Relaxed structures: P-4m2 InGaP2(001) [zincblende (100)] on Pnma BiCuS2(001)

6 cells of InGaP2(001) on 4 of BiCuS2(001), with [100] along [010]; the film is strained by +3.4% and −2.3% in the plane and −0.5% along its normal. The learned potential PET-MAD placed the film on the substrate, for up to three pairs of terminations. DFT then relaxed up to 6 Å on each side of the interface, with the rest of the substrate held and the rest of the film rigid, and the same atoms of each slab alone.

The interface (32 Bi, 32 Cu, 24 Ga, 24 In, 48 P and 64 S atoms), relaxed in r2SCAN+rVV10:
224
Lattice="-7.7835 0 0 -3.8918 -12.3573 0 0 0 64" pbc="T T F"
S -8.757 -7.023 7.169
S -4.865 -7.023 7.169
S -4.865 -0.845 7.169
S -0.973 -0.845 7.169
Cu -8.754 -11.099 7.864
Cu -4.863 -11.099 7.864
Cu -8.754 -4.92 7.864
Cu -4.863 -4.92 7.864
S -10.7 -10.114 8.344
S -6.808 -10.114 8.344
S -6.808 -3.935 8.344
S -2.916 -3.935 8.344
Bi -6.811 -7.592 8.867
Bi -2.92 -7.592 8.867
Bi -6.811 -1.414 8.867
Bi -2.92 -1.414 8.867
Bi -8.76 -10.888 10.845
Bi -4.868 -10.888 10.845
Bi -8.76 -4.71 10.845
Bi -4.868 -4.71 10.845
S -8.757 -8.375 11.322
S -4.865 -8.375 11.322
S -4.865 -2.196 11.322
S -0.973 -2.196 11.322
Cu -6.811 -7.7 12.382
Cu -2.919 -7.7 12.382
Cu -6.811 -1.521 12.382
Cu -2.919 -1.521 12.382
S -10.702 -11.603 12.497
S -6.811 -11.603 12.497
S -6.811 -5.424 12.497
S -2.919 -5.424 12.497
S -6.811 -8.514 14.514
S -2.919 -8.514 14.514
S -6.811 -2.335 14.514
S -2.919 -2.335 14.514
Cu -10.702 -10.789 14.629
Cu -6.811 -10.789 14.629
Cu -6.811 -4.611 14.629
Cu -2.919 -4.611 14.629
S -8.756 -11.503 15.68
S -4.865 -11.503 15.68
S -8.756 -5.324 15.68
S -4.865 -5.324 15.68
Bi -8.756 -7.837 16.212
Bi -4.865 -7.837 16.212
Bi -4.865 -1.659 16.212
Bi -0.973 -1.659 16.212
Bi -10.702 -10.699 17.991
Bi -6.811 -10.699 17.991
Bi -6.811 -4.52 17.991
Bi -2.919 -4.52 17.991
S -6.811 -7.033 18.524
S -2.919 -7.033 18.524
S -6.811 -0.854 18.524
S -2.919 -0.854 18.524
Cu -8.756 -7.747 19.575
Cu -4.865 -7.747 19.575
Cu -4.865 -1.568 19.575
Cu -0.973 -1.568 19.575
S -8.756 -10.022 19.689
S -4.865 -10.022 19.689
S -8.756 -3.844 19.689
S -4.865 -3.844 19.689
S -8.756 -6.933 21.706
S -4.865 -6.933 21.706
S -4.865 -0.754 21.706
S -0.973 -0.754 21.706
Cu -8.756 -10.836 21.821
Cu -4.865 -10.836 21.821
Cu -8.756 -4.657 21.821
Cu -4.865 -4.657 21.821
S -10.702 -10.122 22.872
S -6.811 -10.122 22.872
S -6.811 -3.944 22.872
S -2.919 -3.944 22.872
Bi -6.811 -7.609 23.404
Bi -2.919 -7.609 23.404
Bi -6.811 -1.431 23.404
Bi -2.919 -1.431 23.404
Bi -8.756 -10.927 25.184
Bi -4.865 -10.927 25.184
Bi -8.756 -4.748 25.184
Bi -4.865 -4.748 25.184
S -8.756 -8.414 25.716
S -4.865 -8.414 25.716
S -4.865 -2.235 25.716
S -0.973 -2.235 25.716
Cu -6.811 -7.7 26.767
Cu -2.919 -7.7 26.767
Cu -6.811 -1.521 26.767
Cu -2.919 -1.521 26.767
S -10.702 -11.603 26.881
S -6.811 -11.603 26.881
S -6.811 -5.424 26.881
S -2.919 -5.424 26.881
S -6.811 -8.514 28.898
S -2.919 -8.514 28.898
S -6.811 -2.335 28.898
S -2.919 -2.335 28.898
Cu -10.702 -10.789 29.013
Cu -6.811 -10.789 29.013
Cu -6.811 -4.611 29.013
Cu -2.919 -4.611 29.013
S -8.772 -11.529 30.018
S -4.846 -11.505 29.985
S -8.763 -5.359 30.091
S -4.861 -5.341 30.101
Bi -8.748 -7.853 30.646
Bi -4.864 -7.87 30.555
Bi -4.847 -1.684 30.643
Bi -0.961 -1.648 30.598
Bi -6.783 -10.651 32.156
Bi -10.65 -10.842 32.391
Bi -2.91 -4.583 32.384
Bi -6.733 -4.498 32.379
S -2.985 -0.786 32.723
S -6.898 -0.957 32.838
S -2.928 -7.075 33.142
S -6.934 -6.95 33.203
Cu -4.981 -7.957 33.555
Cu -1.159 -1.677 33.648
S -8.643 -10.172 33.974
S -4.897 -10.173 34.008
S -4.803 -3.687 33.989
S -8.76 -3.84 34.111
Cu -6.774 -7.06 35.458
Cu -2.732 -2.973 35.566
In -6.899 -11.106 35.737
In -2.799 -7.114 35.813
In -6.626 -2.942 35.964
P -6.725 -0.58 36.565
P -10.621 -9.411 36.656
P -2.84 -1.042 36.653
P -6.748 -8.868 36.782
P -6.743 -5.253 36.78
P -2.857 -4.845 36.785
Ga -4.84 -0.874 38.018
Ga -0.841 -0.861 38.001
Ga -8.739 -9.095 38.083
Ga -4.743 -9.12 38.058
Ga -8.684 -5.008 38.137
Ga -4.802 -5.046 38.143
P -8.675 -11.183 39.32
P -4.799 -11.186 39.317
P -8.678 -2.913 39.321
P -4.8 -2.934 39.321
P -8.698 -7.061 39.366
P -4.782 -7.092 39.364
In -10.631 -11.18 40.929
In -6.739 -11.18 40.929
In -6.739 -7.06 40.929
In -2.847 -7.06 40.929
In -6.739 -2.941 40.929
In -2.848 -2.941 40.929
P -10.629 -9.121 42.417
P -6.737 -9.121 42.417
P -6.737 -5.002 42.417
P -2.845 -5.002 42.417
P -6.737 -0.883 42.417
P -2.845 -0.883 42.417
Ga -8.683 -9.121 43.758
Ga -4.791 -9.121 43.758
Ga -8.683 -5.002 43.758
Ga -4.791 -5.002 43.758
Ga -4.791 -0.882 43.758
Ga -0.899 -0.882 43.758
P -8.685 -11.18 45.019
P -4.793 -11.18 45.019
P -8.685 -7.061 45.019
P -4.793 -7.061 45.019
P -8.685 -2.942 45.019
P -4.793 -2.942 45.019
In -10.631 -11.18 46.61
In -6.739 -11.18 46.61
In -6.739 -7.06 46.61
In -2.847 -7.06 46.61
In -6.739 -2.941 46.61
In -2.848 -2.941 46.61
P -10.629 -9.121 48.098
P -6.737 -9.121 48.098
P -6.737 -5.002 48.098
P -2.845 -5.002 48.098
P -6.737 -0.883 48.098
P -2.845 -0.883 48.098
Ga -8.683 -9.121 49.439
Ga -4.791 -9.121 49.439
Ga -8.683 -5.002 49.439
Ga -4.791 -5.002 49.439
Ga -4.791 -0.882 49.439
Ga -0.899 -0.882 49.439
P -8.685 -11.18 50.699
P -4.793 -11.18 50.699
P -8.685 -7.061 50.699
P -4.793 -7.061 50.699
P -8.685 -2.942 50.699
P -4.793 -2.942 50.699
In -10.631 -11.18 52.291
In -6.739 -11.18 52.291
In -6.739 -7.06 52.291
In -2.847 -7.06 52.291
In -6.739 -2.941 52.291
In -2.848 -2.941 52.291
P -10.627 -9.137 53.77
P -6.736 -9.104 53.772
P -6.736 -5.018 53.77
P -2.844 -4.985 53.772
P -6.736 -0.866 53.772
P -2.844 -0.898 53.77
Ga -8.683 -9.116 55.134
Ga -4.788 -9.118 55.134
Ga -8.68 -4.999 55.134
Ga -4.791 -4.997 55.134
Ga -4.788 -0.88 55.134
Ga -0.899 -0.878 55.134
P -8.288 -11.175 56.482
P -5.18 -11.176 56.476
P -9.071 -7.057 56.476
P -4.396 -7.056 56.482
P -8.288 -2.936 56.482
P -5.18 -2.938 56.476
In -10.624 -11.196 56.865
In -6.733 -7.077 56.865
In -2.841 -2.958 56.865

The strained slab of P-4m2 InGaP2(001) [zincblende (100)] alone (24 Ga, 24 In and 48 P atoms), relaxed in r2SCAN+rVV10:
96
Lattice="-7.7835 0 0 -3.8918 -12.3573 0 0 0 33.6" pbc="T T F"
In -6.754 -11.197 6.546
In -2.862 -7.079 6.546
In -6.755 -2.96 6.546
P -10.643 -9.457 6.819
P -6.752 -8.82 6.82
P -6.751 -5.338 6.82
P -2.86 -4.703 6.82
P -2.858 -1.217 6.821
P -6.75 -0.584 6.82
Ga -8.699 -9.143 8.239
Ga -4.806 -9.142 8.239
Ga -8.698 -5.024 8.241
Ga -4.808 -5.023 8.24
Ga -4.805 -0.904 8.24
Ga -0.914 -0.904 8.24
P -8.683 -11.204 9.527
P -4.814 -11.202 9.528
P -8.705 -7.085 9.527
P -4.792 -7.084 9.527
P -8.683 -2.965 9.526
P -4.812 -2.964 9.527
In -10.64 -11.203 11.119
In -6.748 -11.203 11.119
In -6.748 -7.084 11.119
In -2.856 -7.084 11.119
In -6.748 -2.965 11.119
In -2.856 -2.965 11.119
P -10.638 -9.145 12.607
P -6.746 -9.145 12.607
P -6.746 -5.026 12.607
P -2.854 -5.026 12.607
P -6.746 -0.906 12.607
P -2.854 -0.906 12.607
Ga -8.691 -9.144 13.948
Ga -4.8 -9.144 13.948
Ga -8.691 -5.025 13.948
Ga -4.8 -5.025 13.948
Ga -4.8 -0.906 13.948
Ga -0.908 -0.906 13.948
P -8.694 -11.204 15.208
P -4.802 -11.204 15.208
P -8.694 -7.085 15.208
P -4.802 -7.085 15.208
P -8.694 -2.966 15.208
P -4.802 -2.966 15.208
In -10.64 -11.203 16.799
In -6.748 -11.203 16.799
In -6.748 -7.084 16.799
In -2.856 -7.084 16.799
In -6.748 -2.965 16.799
In -2.856 -2.965 16.799
P -10.638 -9.145 18.287
P -6.746 -9.145 18.287
P -6.746 -5.026 18.287
P -2.854 -5.026 18.287
P -6.746 -0.906 18.287
P -2.854 -0.906 18.287
Ga -8.691 -9.144 19.629
Ga -4.8 -9.144 19.629
Ga -8.691 -5.025 19.629
Ga -4.8 -5.025 19.629
Ga -4.8 -0.906 19.629
Ga -0.908 -0.906 19.629
P -8.694 -11.204 20.889
P -4.802 -11.204 20.889
P -8.694 -7.085 20.889
P -4.802 -7.085 20.889
P -8.694 -2.966 20.889
P -4.802 -2.966 20.889
In -10.64 -11.203 22.48
In -6.748 -11.203 22.48
In -6.748 -7.084 22.48
In -2.856 -7.084 22.48
In -6.748 -2.965 22.48
In -2.856 -2.965 22.48
P -10.636 -9.16 23.96
P -6.745 -9.127 23.962
P -6.745 -5.041 23.96
P -2.853 -5.008 23.962
P -6.745 -0.889 23.962
P -2.853 -0.922 23.96
Ga -8.692 -9.14 25.324
Ga -4.797 -9.142 25.323
Ga -8.688 -5.023 25.323
Ga -4.8 -5.021 25.324
Ga -4.797 -0.904 25.323
Ga -0.908 -0.902 25.324
P -8.297 -11.198 26.672
P -5.189 -11.199 26.665
P -9.08 -7.08 26.665
P -4.405 -7.079 26.672
P -8.297 -2.96 26.672
P -5.189 -2.961 26.665
In -10.633 -11.219 27.054
In -6.742 -7.1 27.054
In -2.85 -2.981 27.054

The interface (32 Bi, 32 Cu, 24 Ga, 24 In, 48 P and 64 S atoms), relaxed in r2SCAN+rVV10:
224
Lattice="-7.7835 0 0 -3.8918 -12.3573 0 0 0 64" pbc="T T F"
S -8.757 -7.023 7.165
S -4.865 -7.023 7.165
S -4.865 -0.845 7.165
S -0.973 -0.845 7.165
Cu -8.754 -11.099 7.86
Cu -4.863 -11.099 7.86
Cu -8.754 -4.92 7.86
Cu -4.863 -4.92 7.86
S -10.7 -10.114 8.341
S -6.808 -10.114 8.341
S -6.808 -3.935 8.341
S -2.916 -3.935 8.341
Bi -6.811 -7.592 8.864
Bi -2.92 -7.592 8.864
Bi -6.811 -1.414 8.864
Bi -2.92 -1.414 8.864
Bi -8.76 -10.888 10.842
Bi -4.868 -10.888 10.842
Bi -8.76 -4.71 10.842
Bi -4.868 -4.71 10.842
S -8.757 -8.375 11.318
S -4.865 -8.375 11.318
S -4.865 -2.196 11.318
S -0.973 -2.196 11.318
Cu -6.811 -7.7 12.379
Cu -2.919 -7.7 12.379
Cu -6.811 -1.521 12.379
Cu -2.919 -1.521 12.379
S -10.702 -11.603 12.494
S -6.811 -11.603 12.494
S -6.811 -5.424 12.494
S -2.919 -5.424 12.494
S -6.811 -8.514 14.511
S -2.919 -8.514 14.511
S -6.811 -2.335 14.511
S -2.919 -2.335 14.511
Cu -10.702 -10.789 14.626
Cu -6.811 -10.789 14.626
Cu -6.811 -4.611 14.626
Cu -2.919 -4.611 14.626
S -8.756 -11.503 15.676
S -4.865 -11.503 15.676
S -8.756 -5.324 15.676
S -4.865 -5.324 15.676
Bi -8.756 -7.837 16.209
Bi -4.865 -7.837 16.209
Bi -4.865 -1.659 16.209
Bi -0.973 -1.659 16.209
Bi -10.702 -10.699 17.988
Bi -6.811 -10.699 17.988
Bi -6.811 -4.52 17.988
Bi -2.919 -4.52 17.988
S -6.811 -7.033 18.521
S -2.919 -7.033 18.521
S -6.811 -0.854 18.521
S -2.919 -0.854 18.521
Cu -8.756 -7.747 19.571
Cu -4.865 -7.747 19.571
Cu -4.865 -1.568 19.571
Cu -0.973 -1.568 19.571
S -8.756 -10.022 19.686
S -4.865 -10.022 19.686
S -8.756 -3.844 19.686
S -4.865 -3.844 19.686
S -8.756 -6.933 21.703
S -4.865 -6.933 21.703
S -4.865 -0.754 21.703
S -0.973 -0.754 21.703
Cu -8.756 -10.836 21.818
Cu -4.865 -10.836 21.818
Cu -8.756 -4.657 21.818
Cu -4.865 -4.657 21.818
S -10.702 -10.122 22.868
S -6.811 -10.122 22.868
S -6.811 -3.944 22.868
S -2.919 -3.944 22.868
Bi -6.811 -7.609 23.401
Bi -2.919 -7.609 23.401
Bi -6.811 -1.431 23.401
Bi -2.919 -1.431 23.401
Bi -8.756 -10.927 25.18
Bi -4.865 -10.927 25.18
Bi -8.756 -4.748 25.18
Bi -4.865 -4.748 25.18
S -8.756 -8.414 25.713
S -4.865 -8.414 25.713
S -4.865 -2.235 25.713
S -0.973 -2.235 25.713
Cu -6.811 -7.7 26.763
Cu -2.919 -7.7 26.763
Cu -6.811 -1.521 26.763
Cu -2.919 -1.521 26.763
S -10.702 -11.603 26.878
S -6.811 -11.603 26.878
S -6.811 -5.424 26.878
S -2.919 -5.424 26.878
S -6.811 -8.514 28.895
S -2.919 -8.514 28.895
S -6.811 -2.335 28.895
S -2.919 -2.335 28.895
Cu -10.702 -10.789 29.01
Cu -6.811 -10.789 29.01
Cu -6.811 -4.611 29.01
Cu -2.919 -4.611 29.01
S -8.754 -5.33 30.002
S -4.874 -5.343 29.975
S -8.779 -11.522 30.076
S -4.854 -11.509 30.101
Bi -0.974 -1.676 30.544
Bi -8.752 -7.845 30.636
Bi -4.866 -7.843 30.588
Bi -4.846 -1.642 30.642
Bi -3.009 -4.5 32.224
Bi -6.872 -10.55 32.308
Bi -6.92 -4.549 32.285
Bi -10.895 -10.797 32.531
S -6.786 -7.018 32.681
S -2.767 -7.015 32.776
S -3.112 -0.696 33.067
S -6.911 -0.87 33.404
Cu -1.213 -1.76 33.541
S -8.8 -9.764 33.953
S -8.907 -3.977 33.984
S -4.888 -3.987 33.973
S -5 -9.934 34.114
Cu -8.56 -7.429 34.112
Cu -3.933 -7.993 34.463
Cu -3.264 -0.865 35.286
Ga -3.61 -4.73 35.814
Ga -7.083 -0.813 35.894
Ga -7.438 -9.367 35.979
P -7.478 -7.122 36.263
P -3.534 -6.934 36.39
P -11.024 -11.001 36.517
P -7.136 -3.003 36.462
P -3.247 -2.655 36.637
P -7.166 -11.469 36.683
In -9.319 -7.061 38.036
In -5.493 -7.012 38.007
In -1.247 -2.903 38.147
In -9.184 -11.206 38.218
In -5.15 -11.18 38.172
In -5.281 -2.871 38.166
P -9.212 -9.08 39.609
P -5.317 -9.059 39.576
P -9.196 -5.006 39.58
P -5.328 -4.99 39.587
P -5.3 -0.874 39.69
P -1.392 -0.868 39.658
Ga -7.253 -9.099 40.961
Ga -3.361 -9.099 40.961
Ga -7.253 -4.979 40.961
Ga -3.361 -4.979 40.961
Ga -7.253 -0.86 40.961
Ga -3.361 -0.86 40.961
P -11.147 -11.158 42.221
P -7.255 -11.158 42.221
P -7.255 -7.039 42.221
P -3.363 -7.039 42.221
P -7.255 -2.92 42.221
P -3.363 -2.92 42.221
In -9.201 -11.158 43.813
In -5.309 -11.158 43.813
In -9.201 -7.038 43.813
In -5.309 -7.038 43.813
In -5.309 -2.919 43.813
In -1.417 -2.919 43.813
P -9.199 -9.099 45.301
P -5.307 -9.099 45.301
P -9.199 -4.98 45.301
P -5.307 -4.98 45.301
P -5.307 -0.861 45.301
P -1.415 -0.861 45.301
Ga -7.253 -9.099 46.642
Ga -3.361 -9.099 46.642
Ga -7.253 -4.979 46.642
Ga -3.361 -4.979 46.642
Ga -7.253 -0.86 46.642
Ga -3.361 -0.86 46.642
P -11.147 -11.158 47.902
P -7.255 -11.158 47.902
P -7.255 -7.039 47.902
P -3.363 -7.039 47.902
P -7.255 -2.92 47.902
P -3.363 -2.92 47.902
In -9.201 -11.158 49.493
In -5.309 -11.158 49.493
In -9.201 -7.038 49.493
In -5.309 -7.038 49.493
In -5.309 -2.919 49.493
In -1.417 -2.919 49.493
P -9.199 -9.099 50.981
P -5.307 -9.099 50.981
P -9.199 -4.98 50.981
P -5.307 -4.98 50.981
P -5.307 -0.861 50.981
P -1.415 -0.861 50.981
Ga -7.253 -9.099 52.323
Ga -3.361 -9.099 52.323
Ga -7.253 -4.979 52.323
Ga -3.361 -4.979 52.323
Ga -7.253 -0.86 52.323
Ga -3.361 -0.86 52.323
P -11.148 -11.157 53.573
P -7.255 -11.158 53.573
P -7.256 -7.038 53.573
P -3.364 -7.039 53.573
P -7.255 -2.92 53.573
P -3.364 -2.918 53.573
In -9.201 -11.155 55.18
In -5.308 -11.157 55.179
In -9.2 -7.038 55.179
In -5.309 -7.036 55.18
In -5.308 -2.919 55.179
In -1.417 -2.917 55.18
P -8.962 -9.096 56.761
P -5.537 -9.097 56.757
P -5.071 -4.977 56.761
P -1.645 -4.978 56.757
P -5.537 -0.859 56.757
P -1.179 -0.857 56.761
Ga -3.358 -9.096 56.879
Ga -7.25 -4.977 56.879
Ga -3.358 -0.858 56.879

The strained slab of P-4m2 InGaP2(001) [zincblende (100)] alone (24 Ga, 24 In and 48 P atoms), relaxed in r2SCAN+rVV10:
96
Lattice="-7.7835 0 0 -3.8918 -12.3573 0 0 0 33.6" pbc="T T F"
P -7.249 -11.279 6.608
P -11.143 -11.015 6.609
Ga -7.251 -9.087 6.562
P -3.357 -7.161 6.606
P -7.251 -6.895 6.607
Ga -3.359 -4.969 6.561
P -7.249 -3.042 6.607
P -3.36 -2.777 6.607
Ga -7.251 -0.848 6.561
In -9.196 -11.147 8.289
In -5.305 -11.147 8.292
In -9.197 -7.029 8.29
In -5.304 -7.028 8.287
In -5.306 -2.91 8.291
In -1.413 -2.911 8.288
P -9.2 -9.088 9.788
P -5.297 -9.086 9.788
P -9.188 -4.97 9.788
P -5.309 -4.97 9.787
P -1.417 -0.852 9.788
P -5.297 -0.85 9.788
Ga -7.248 -9.086 11.121
Ga -3.357 -9.086 11.121
Ga -7.248 -4.967 11.121
Ga -3.357 -4.967 11.121
Ga -7.248 -0.848 11.121
Ga -3.357 -0.848 11.121
P -11.143 -11.146 12.381
P -7.251 -11.146 12.381
P -7.251 -7.027 12.381
P -3.359 -7.027 12.381
P -7.251 -2.908 12.381
P -3.359 -2.908 12.381
In -9.197 -11.145 13.973
In -5.305 -11.145 13.973
In -9.197 -7.026 13.973
In -5.305 -7.026 13.973
In -5.305 -2.907 13.973
In -1.413 -2.907 13.973
P -9.195 -9.087 15.461
P -5.303 -9.087 15.461
P -9.195 -4.968 15.461
P -5.303 -4.968 15.461
P -5.303 -0.848 15.461
P -1.411 -0.848 15.461
Ga -7.248 -9.086 16.802
Ga -3.357 -9.086 16.802
Ga -7.248 -4.967 16.802
Ga -3.357 -4.967 16.802
Ga -7.248 -0.848 16.802
Ga -3.357 -0.848 16.802
P -11.143 -11.146 18.062
P -7.251 -11.146 18.062
P -7.251 -7.027 18.062
P -3.359 -7.027 18.062
P -7.251 -2.908 18.062
P -3.359 -2.908 18.062
In -9.197 -11.145 19.654
In -5.305 -11.145 19.654
In -9.197 -7.026 19.654
In -5.305 -7.026 19.654
In -5.305 -2.907 19.654
In -1.413 -2.907 19.654
P -9.195 -9.087 21.142
P -5.303 -9.087 21.142
P -9.195 -4.968 21.142
P -5.303 -4.968 21.142
P -5.303 -0.848 21.142
P -1.411 -0.848 21.142
Ga -7.248 -9.086 22.483
Ga -3.357 -9.086 22.483
Ga -7.248 -4.967 22.483
Ga -3.357 -4.967 22.483
Ga -7.248 -0.848 22.483
Ga -3.357 -0.848 22.483
P -11.143 -11.144 23.733
P -7.251 -11.146 23.733
P -7.252 -7.025 23.733
P -3.36 -7.026 23.733
P -7.251 -2.907 23.733
P -3.36 -2.906 23.733
In -9.197 -11.143 25.34
In -5.304 -11.145 25.339
In -9.196 -7.026 25.339
In -5.305 -7.024 25.34
In -5.304 -2.906 25.339
In -1.413 -2.905 25.34
P -8.958 -9.083 26.921
P -5.533 -9.085 26.918
P -5.066 -4.964 26.921
P -1.641 -4.966 26.918
P -5.533 -0.847 26.918
P -1.175 -0.845 26.921
Ga -3.354 -9.084 27.039
Ga -7.246 -4.965 27.039
Ga -3.354 -0.846 27.039
